Relaxed structures: amorphous Sb48Te29Se23

A learned potential made each cell by melting and quenching, and DFT then relaxed it at 0 K.

A cell of the glass, with its volume free (48 Sb, 23 Se and 29 Te atoms), relaxed in r2SCAN+rVV10:
100
Lattice="14.9093 0 0 0 14.9093 0 0 0 14.9093" pbc="T T T"
Sb 1.421 11.038 0.022
Sb 6.172 0.05 0.061
Te 12.769 1.797 0.132
Se 6.696 9.323 0.356
Sb 8.956 11.047 0.466
Se 11.417 12.729 0.53
Se 2.196 5.777 0.872
Sb 3.941 7.743 1
Te 7.847 2.571 1.113
Sb 4.051 11.79 1.191
Sb 10.931 4.336 1.393
Te 13.117 6.182 1.368
Te 0.283 13.333 1.434
Sb 10.081 14.801 1.462
Se 3.716 14.371 1.626
Sb 6.041 4.602 1.889
Se 4.081 2.793 1.995
Se 13.587 9.856 1.983
Te 7.671 13.492 2.137
Te 8.88 6.273 2.152
Sb 11.45 8.363 2.252
Te 1.687 8.901 2.363
Sb 12.835 12.194 2.751
Sb 2.877 4.756 3.208
Sb 7.625 9.183 3.426
Te 0.547 3.234 3.544
Se 10.238 10.876 3.876
Sb 3.505 0.5 4.133
Te 5.204 7.661 4.086
Sb 2.356 11.085 4.129
Sb 6.056 11.495 4.319
Te 10.642 14.645 4.253
Sb 12.851 1.505 4.486
Te 11.03 4.221 4.643
Sb 8.829 2.457 4.698
Se 6.004 0.734 4.794
Sb 14.287 5.544 4.752
Se 14.849 14.523 4.788
Se 7.051 4.4 5.599
Sb 1.817 7.139 5.581
Se 12.419 7.997 5.605
Se 8.472 8.15 5.715
Sb 4.303 9.712 5.812
Te 0.037 11.134 5.829
Se 3.384 3.458 6.056
Sb 10.371 9.81 6.222
Te 3.336 13.366 6.189
Te 7.853 12.316 6.288
Sb 5.708 2.457 6.913
Sb 0.526 0.789 7.029
Se 13.979 4.703 7.247
Sb 14.829 8.666 7.208
Sb 12.606 1.513 7.38
Te 8.937 1.604 7.415
Sb 11.805 6.205 7.512
Sb 12.037 13.536 7.576
Sb 5.821 13.786 7.596
Sb 2.7 5.346 7.75
Sb 8.678 4.518 7.939
Sb 5.375 6.576 7.913
Sb 14.697 13.472 8.728
Te 8.971 7.673 8.795
Te 3.379 1.209 9.324
Sb 6.809 9.871 9.425
Te 6.282 4.358 9.49
Te 1.784 9.268 9.645
Te 4.627 12.051 9.56
Se 8.276 13.271 9.586
Te 12.735 7.85 9.718
Se 5.04 8.023 10.04
Se 10.72 4.385 10.061
Sb 10.886 14.241 10.152
Sb 0.868 6.606 10.482
Sb 7.287 0.537 10.558
Te 13.729 0.492 10.642
Sb 1.48 2.713 10.838
Sb 14.564 10.837 10.905
Sb 10.417 6.819 11.062
Sb 4.628 14.589 11.383
Te 11.276 11.885 11.639
Te 3.014 4.988 11.698
Se 7.652 9.647 11.863
Se 13.748 4.35 12.163
Te 1.571 12.522 12.27
Sb 11.55 2.938 12.438
Sb 8.51 12.006 12.596
Se 5.01 2.04 13.043
Se 13.924 9.399 12.983
Te 8.607 0.427 13.125
Sb 0.668 7.405 13.248
Sb 7.302 3.304 13.263
Te 3.136 8.796 13.297
Sb 14.456 14.376 13.383
Sb 1.741 1.425 13.459
Se 10.204 4.764 13.702
Te 5.442 12.423 13.684
Se 5.795 5.435 14.349
Sb 14.899 3.589 14.431
Te 10.705 8.918 14.437
Sb 8.157 7.313 14.474

A cell of the glass, with its volume free (48 Sb, 23 Se and 29 Te atoms), relaxed in r2SCAN+rVV10:
100
Lattice="14.9069 0 0 0 14.9069 0 0 0 14.9069" pbc="T T T"
Sb 4.726 3.024 0.078
Sb 1.946 14.173 0.218
Sb 14.506 10.483 0.529
Se 6.749 12.943 0.468
Sb 4.876 9.651 0.836
Se 9.184 10.033 1.146
Te 1.875 1.854 1.678
Sb 7.569 6.06 1.677
Se 10.37 6.559 1.725
Te 14.476 13.213 1.651
Te 10.371 13.755 1.748
Se 12.178 2.511 1.843
Se 4.593 5.481 1.819
Te 3.727 13.046 2.097
Te 6.215 1.789 2.366
Te 1.611 9.149 2.364
Se 13.883 6.194 2.456
Se 12.387 9.738 2.481
Sb 8.108 12.084 2.537
Sb 4.687 8.321 3.39
Sb 14.053 1.187 3.499
Sb 10.053 8.686 3.489
Sb 9.82 0.93 3.638
Sb 1.264 4.658 3.685
Sb 11.709 5.258 3.651
Sb 3.479 0.725 3.796
Sb 5.604 4.125 3.834
Se 7.243 7.552 3.821
Sb 12.179 12.204 3.919
Sb 14.222 8.306 4.023
Sb 1.565 12.09 4.008
Sb 5.496 10.95 4.452
Se 3.313 3.288 4.939
Te 7.621 14.475 4.924
Se 14.411 3.321 5.055
Se 10.09 11.12 5.066
Te 11.975 0.139 5.402
Se 11.582 7.185 5.362
Te 1.196 14.669 5.373
Te 1.57 6.697 5.718
Te 14.163 11.17 5.875
Se 3.376 11.36 5.913
Sb 7.343 9.764 6.346
Te 8.426 2.748 6.556
Sb 9.374 13.307 6.845
Sb 5.126 8.12 7.112
Sb 14.104 5.944 7.307
Te 4.935 0.528 7.437
Se 11.628 3.992 7.384
Sb 5.755 3.299 7.515
Sb 9.258 5.237 7.614
Sb 13.999 13.169 7.982
Se 13.597 8.442 8.157
Sb 2.369 1.467 8.251
Sb 1.429 9.19 8.31
Te 2.929 4.294 8.41
Se 6.409 6.279 8.391
Sb 7.735 11.552 8.555
Te 11.723 11.658 8.765
Se 14.411 2.492 8.88
Sb 4.866 12.193 8.857
Te 9.616 0.586 8.956
Te 9.909 8.292 9.024
Te 1.286 11.896 9.297
Te 4.359 9.438 9.527
Sb 11.943 2.755 9.622
Sb 0.205 4.831 9.856
Sb 6.306 3.206 10.4
Sb 8.906 4.44 10.384
Se 1.274 7.896 10.613
Sb 10.753 13.546 10.717
Sb 4.449 5.436 10.773
Sb 8.036 7.144 10.797
Sb 12.263 5.561 10.869
Sb 13.614 8.191 10.893
Te 2.14 0.803 10.979
Te 13.45 14.414 11.121
Sb 4.882 0.262 11.474
Sb 10.502 9.659 11.626
Sb 13.963 11.55 11.722
Te 4.702 12.349 11.711
Te 7.807 10.717 12.02
Se 8.042 14.886 12.436
Te 2.661 4.202 12.79
Se 10.809 2.408 13.145
Se 5.693 6.56 13.148
Te 10.001 7.306 13.106
Te 1.412 11.259 13.325
Se 14.396 3.045 13.497
Sb 3.719 8.225 13.519
Sb 12.668 5.055 13.702
Te 7.263 3.828 13.776
Te 14.479 7.351 13.761
Te 12.096 11.273 13.844
Sb 8.77 12.727 13.762
Se 4.621 0.459 14.044
Sb 8.704 1.507 14.446
Sb 12.749 1.304 14.51
Sb 7.347 8.424 14.745
Sb 2.067 6.195 14.757

A cell of the glass, with its volume free (48 Sb, 23 Se and 29 Te atoms), relaxed in r2SCAN+rVV10:
100
Lattice="14.8694 0 0 0 14.8694 0 0 0 14.8694" pbc="T T T"
Se 1.481 3.057 0.151
Se 11.689 3.415 0.21
Sb 7.784 9.028 0.203
Sb 2.141 6.245 0.309
Te 9.757 0.469 0.411
Te 3.174 8.917 0.518
Se 10.254 9.618 0.604
Sb 8.532 4.411 1.271
Te 3.159 14.002 1.31
Te 7.33 12.097 1.352
Sb 0.761 12.401 1.548
Te 13.322 7.059 1.604
Sb 6.085 0.967 1.866
Sb 11.516 12.829 2.217
Sb 12.78 0.586 2.298
Sb 6.084 5.483 2.431
Sb 10.604 7.266 2.617
Se 13.03 10.823 2.573
Sb 1.874 2.995 2.75
Te 7.108 8.125 2.78
Se 4.563 2.845 2.897
Sb 13.685 4.646 3.052
Te 2.442 5.864 3.111
Sb 1.908 10.29 3.31
Te 8.337 1.968 3.422
Se 4.298 11.292 3.366
Te 0.34 14.477 3.458
Te 11.057 4.832 4.097
Se 9.06 10.588 4.172
Sb 11.424 9.426 4.519
Sb 9.909 12.984 4.655
Te 11.727 1.361 4.898
Se 8.189 5.259 5.014
Se 14.255 8.363 4.973
Te 3.754 14.522 5.084
Sb 0.16 5.909 5.323
Sb 5.188 10.413 5.654
Sb 6.834 2.555 5.81
Te 0.985 11.627 5.825
Sb 6.511 14.484 5.832
Se 3.617 8.361 5.931
Se 1.912 3.34 6.07
Te 12.029 12.16 6.361
Sb 7.775 7.28 6.505
Sb 13.893 0.556 6.693
Sb 0.944 9.042 7.117
Te 12.955 4.994 7.209
Te 10.476 7.996 7.152
Sb 3.448 12.334 7.155
Sb 3.511 1.563 7.311
Sb 4.977 5.005 7.619
Sb 9.001 2.584 7.719
Se 8.34 11.706 7.673
Sb 0.054 2.982 7.911
Sb 10.08 14.638 8.01
Sb 10.598 10.643 8.435
Te 5.774 14.475 8.544
Te 1.523 0.067 8.62
Sb 4.068 7.742 8.668
Se 6.261 9.216 8.727
Te 7.476 5.491 8.765
Se 1.414 6.114 8.768
Se 13.57 9.177 8.843
Te 12.4 0.903 9.116
Te 2.676 10.408 9.362
Se 4.059 3.601 9.585
Sb 13.834 6.667 9.826
Se 14.128 12.735 9.93
Sb 10.991 4.189 10.095
Sb 7.395 12.259 10.096
Sb 7.52 1.865 10.176
Se 10.852 6.805 10.661
Sb 9.214 14.427 10.755
Sb 2.322 5.187 11.029
Sb 14.837 10.442 11.028
Sb 7.04 8.414 11.101
Sb 3.423 13.696 11.152
Se 4.309 6.847 11.409
Te 9.163 10.269 11.392
Se 13.202 3.781 11.456
Te 2.264 1.293 11.797
Se 9.194 3.357 11.769
Sb 12.519 13.2 11.933
Te 0.276 7.432 12.367
Sb 3.084 9.263 12.42
Se 5.567 10.161 12.422
Te 5.789 14.23 12.84
Te 1.943 12.058 12.987
Te 12.828 10.691 13.128
Sb 11.22 7.284 13.195
Sb 11.54 1.597 13.279
Se 5.215 3.803 13.384
Sb 13.225 5.204 13.794
Te 8.545 6.363 13.837
Te 13.856 14.83 13.916
Sb 3.609 1.692 14.252
Sb 7.327 2.358 14.409
Sb 4.868 12.262 14.638
Sb 4.998 6.121 14.657
Sb 9.806 12.324 14.749

A cell of the glass, with its volume free (48 Sb, 23 Se and 29 Te atoms), relaxed in r2SCAN+rVV10:
100
Lattice="14.8676 0 0 0 14.8676 0 0 0 14.8676" pbc="T T T"
Te 4.391 1.957 0.133
Se 10.737 2.738 0.18
Se 1.681 13.44 0.351
Te 9.231 10.466 0.639
Sb 14.273 14.621 0.565
Te 13.269 9.395 1.068
Sb 3 4.145 1.312
Sb 8.028 7.01 1.945
Sb 11.485 11.932 1.854
Se 10.024 14.342 1.996
Sb 4.01 14.596 2.104
Te 14.757 6.191 2.181
Sb 3.086 8.739 2.153
Sb 7.177 4.267 2.27
Sb 7.703 13.138 2.266
Sb 1.245 11.038 2.623
Se 13.077 2.893 2.732
Te 10.507 5.858 2.662
Te 5.501 10.085 2.905
Se 6.408 0.44 3.179
Sb 2.273 1.623 3.438
Sb 4.709 5.186 3.406
Sb 12.716 7.826 3.416
Te 13.948 13.676 3.441
Sb 14.813 4.145 4.182
Sb 12.22 0.98 4.319
Te 3.141 12.37 4.312
Sb 7.103 8.105 4.469
Se 8.232 12.119 4.57
Te 9.783 9.171 4.914
Te 14.857 9.814 4.898
Sb 4.302 2.868 5.106
Sb 1.629 7.534 5.24
Sb 8.793 5.298 5.319
Se 10.091 2.968 5.41
Sb 1.556 14.459 5.469
Sb 7.49 2.153 5.686
Sb 6.165 13.398 5.774
Te 13.099 5.655 5.943
Te 13.871 1.764 6.531
Te 3.703 9.008 6.544
Te 11.294 13.174 6.684
Se 3.825 0.146 6.771
Te 2.892 4.49 7.02
Sb 10.14 7.262 7.002
Sb 5.254 6.313 7.186
Se 7.634 0.16 7.277
Se 0.397 12.529 7.591
Se 5.835 11.655 7.724
Te 7.374 4.144 7.759
Sb 0.264 6.938 7.769
Sb 11.859 3.409 7.929
Te 13.05 8.88 8.087
Te 7.786 8.346 8.172
Sb 13.302 14.15 8.465
Sb 10.488 11.314 8.632
Sb 4.259 1.916 9.034
Sb 3.975 12.93 9.038
Te 2.332 8.995 9.065
Sb 14.788 10.789 9.489
Te 1.613 1.175 9.574
Te 11.162 1.258 9.772
Te 13.999 3.975 9.877
Se 10.365 5.649 9.946
Se 8.463 12.463 9.887
Sb 4.917 7.156 9.986
Se 5.255 14.736 10.418
Te 12.348 12.307 10.537
Sb 8.624 0.262 10.737
Sb 2.646 5.525 10.729
Se 6.709 5.518 10.903
Sb 12.604 6.795 10.893
Sb 8.546 7.398 10.862
Sb 4.155 11.048 11.427
Te 4.206 3.372 11.621
Se 1.722 12.254 11.603
Te 0.356 8.554 11.765
Te 11.307 9.221 12.002
Se 6.905 9.825 11.983
Sb 13.084 2.452 12.141
Te 14.297 14.754 12.189
Sb 2.09 1.24 12.361
Se 7.919 2.464 12.465
Sb 8.884 11.636 12.564
Sb 10.259 3.982 12.746
Se 10.24 14.409 12.738
Sb 1.985 6.615 13.344
Se 7.099 13.452 13.32
Se 12.549 5.777 13.403
Te 0.584 3.357 13.578
Sb 0.834 10.859 13.594
Te 8.65 6.101 13.807
Sb 4.919 12.28 14.004
Sb 3.248 9.183 14.068
Sb 6.361 4.241 14.273
Sb 11.138 7.873 14.47
Se 12.609 12.775 14.544
Sb 8.904 0.974 14.577
Sb 6.173 9.701 14.559
Se 4.389 6.026 14.806

A cell of the glass, with its volume free (48 Sb, 23 Se and 29 Te atoms), relaxed in r2SCAN+rVV10:
100
Lattice="14.8702 0 0 0 14.8702 0 0 0 14.8702" pbc="T T T"
Se 5.558 10.547 0.199
Te 12.292 8.889 0.341
Sb 12.827 14.817 0.285
Te 6.364 14.027 0.381
Sb 9.105 13.371 0.688
Te 2.082 9.242 0.811
Sb 4.021 6.895 0.934
Te 9.225 2.347 1.334
Te 5.262 4.127 1.255
Se 14.676 5.449 1.274
Sb 2.611 14.529 1.35
Se 8.967 10.931 1.547
Sb 14.622 11.256 1.846
Te 14.836 1.105 1.935
Se 10.781 5.516 2.573
Sb 1.807 6.327 2.722
Se 1.79 12.573 2.947
Sb 9.929 0.136 2.973
Se 12.636 12.651 3.064
Sb 7.3 3.541 3.23
Sb 8.36 6.301 3.213
Sb 3.043 3.712 3.254
Se 5.493 11.878 3.431
Sb 12.69 7.105 3.525
Te 5.141 7.624 3.478
Te 4.327 0.744 3.709
Sb 3.582 10.032 3.651
Sb 7.645 10.463 3.759
Sb 7.388 14.246 4.112
Sb 11.898 3.202 4.209
Se 10.995 8.928 4.248
Sb 14.279 14.251 4.277
Te 0.102 9.388 4.466
Te 0.705 2.909 5.04
Se 8.878 12.318 5.211
Se 9.483 2.967 5.251
Te 4.812 4.056 5.466
Sb 2.309 0.59 5.672
Sb 12.598 10.383 5.679
Se 8.25 6.713 5.773
Te 12.325 0.746 5.876
Te 12.754 5.36 5.904
Sb 7.156 1.129 6.385
Te 1.705 6.34 6.445
Te 4.03 10.097 6.586
Sb 4.475 6.691 6.67
Sb 9.578 4.893 7.145
Sb 1.003 9.005 7.331
Se 5.56 14.364 7.642
Sb 2.973 12.691 7.715
Te 13.073 8.417 7.751
Te 0.116 11.981 7.797
Sb 3.301 2.18 7.932
Te 9.241 0.046 8.016
Sb 14.706 0.542 8.014
Sb 7.67 12.45 8.033
Sb 0.576 3.347 8.063
Te 7.215 3.801 8.597
Se 7.156 9.252 8.608
Te 10.444 11.355 8.667
Sb 4.035 5.441 9.265
Te 10.137 6.844 9.582
Te 2.29 0.128 9.73
Sb 4.548 9.212 9.678
Sb 12.852 5.691 9.822
Te 11.463 3.161 9.88
Te 4.113 11.998 10.245
Se 13.267 14.673 10.154
Sb 7.128 0.805 10.314
Sb 9.095 9.402 10.284
Sb 1.543 6.332 10.501
Te 1.556 9.157 10.477
Sb 6.558 5.902 10.563
Sb 14.638 12.359 10.669
Se 0.433 3.319 10.893
Sb 10.291 13.386 10.911
Te 7.464 12.847 11.032
Sb 12.697 10.215 11.089
Sb 9.386 3.922 11.655
Sb 3.855 3.048 11.815
Se 5.183 8.384 12.148
Se 5.067 0.738 12.219
Sb 0.223 1.045 12.182
Se 13.379 6.569 12.153
Sb 9.172 1.151 12.429
Se 5.91 4.481 12.665
Se 2.184 6.194 13.029
Te 11.064 11.622 13.001
Sb 7.207 9.741 13.215
Sb 10.635 7.513 13.253
Sb 14.398 9.322 13.273
Se 12.949 1.89 13.474
Sb 3.423 10.564 13.551
Sb 0.182 4.603 13.656
Se 2.164 13.076 13.828
Sb 14.459 12.394 13.912
Te 10.595 4.801 14.051
Sb 6.915 1.688 14.177
Te 2.273 2.427 14.17
Se 8.151 7.619 14.311

A cell of the glass, with its volume free (48 Sb, 23 Se and 29 Te atoms), relaxed in r2SCAN+rVV10:
100
Lattice="14.9316 0 0 0 14.9316 0 0 0 14.9316" pbc="T T T"
Sb 1.314 2.305 0.044
Sb 2.192 6.014 0.113
Te 11.277 5.86 0.554
Te 6.104 14.611 0.614
Sb 11.603 1.854 0.944
Se 8.935 2.159 0.862
Se 6.972 5.21 0.955
Sb 7.421 11.993 1.117
Se 14.796 4.286 1.241
Te 0.851 8.524 1.288
Sb 11.261 13.878 1.273
Te 11.981 9.971 1.362
Se 8.187 8.798 1.494
Sb 4.76 3.152 1.784
Se 14.335 0.746 2.026
Se 2.637 1.679 2.268
Sb 5.577 6.938 2.334
Sb 14.737 11.776 2.467
Sb 3.898 13.715 2.5
Se 3.432 5.34 2.592
Te 5.199 11.145 2.759
Sb 8.561 4.985 3.055
Sb 13.108 7.654 3.121
Te 8.907 12.961 3.428
Sb 14.571 2.979 3.545
Sb 13.09 13.928 3.547
Sb 9.743 9.756 3.712
Te 11.752 3.394 3.756
Sb 8.226 2.213 4.004
Se 1.769 12.619 4.083
Te 2.873 8.783 4.406
Se 6.515 5.748 4.548
Se 10.869 7.454 4.5
Sb 5.484 2.888 4.625
Sb 14.151 9.934 4.613
Te 4.751 14.915 4.98
Te 14.413 5.821 5.23
Sb 6.86 11.887 5.291
Te 11.843 11.24 5.497
Sb 1.773 0.797 5.568
Te 7.619 9.192 5.595
Sb 2.117 6.515 5.92
Se 10.903 0.337 6.247
Sb 1.745 10.887 6.194
Se 8.699 3.311 6.378
Sb 11.382 3.146 6.595
Se 14.266 1.741 6.695
Se 2.775 2.875 6.772
Sb 8.547 0.316 7.189
Sb 10.53 6.064 7.174
Te 4.416 11.456 7.319
Te 8.991 12.376 7.421
Sb 13.691 14.197 7.453
Te 1.601 13.844 7.74
Sb 4.461 8.65 7.75
Sb 11.687 9.713 8.019
Sb 13.064 7.173 8.051
Te 1.623 8.197 8.19
Te 6.556 6.058 8.671
Sb 1.343 2.339 8.936
Te 5.016 0.073 9.078
Te 13.822 11.158 9.173
Sb 7.224 11.402 9.446
Te 14.265 4.32 9.628
Te 10.311 4.368 9.567
Sb 7.591 3.616 9.714
Te 9.215 0.48 9.981
Sb 9.317 7.62 9.977
Se 3.304 3.79 10.127
Te 13.335 0.093 10.165
Sb 11.691 12.743 10.253
Te 4.847 9.203 10.526
Te 12.083 7.86 10.716
Se 2.571 12.017 10.926
Sb 6.967 13.948 10.872
Sb 4.452 1.813 11.255
Sb 5.435 6.508 11.281
Te 9.04 10.255 11.296
Sb 1.944 9.626 11.818
Te 1.806 0.965 11.936
Se 7.518 4.232 12.296
Sb 14.31 4.311 12.435
Sb 0.833 13.266 12.435
Sb 8.019 6.851 12.509
Se 0.568 6.677 12.59
Sb 11.435 4.884 12.754
Sb 11.619 1.965 12.932
Se 14.526 10.496 12.955
Sb 11.722 11.965 13.065
Sb 8.813 1.456 13.302
Te 9.2 13.448 13.425
Sb 4.495 13.461 13.367
Te 5.761 10.957 13.471
Se 3.224 3.744 13.955
Sb 13.893 8.265 14.129
Se 4.365 7.42 14.291
Se 13.187 13.695 14.337
Sb 3.243 9.859 14.524
Se 2.28 12.888 14.682
Sb 10.12 8.4 14.752
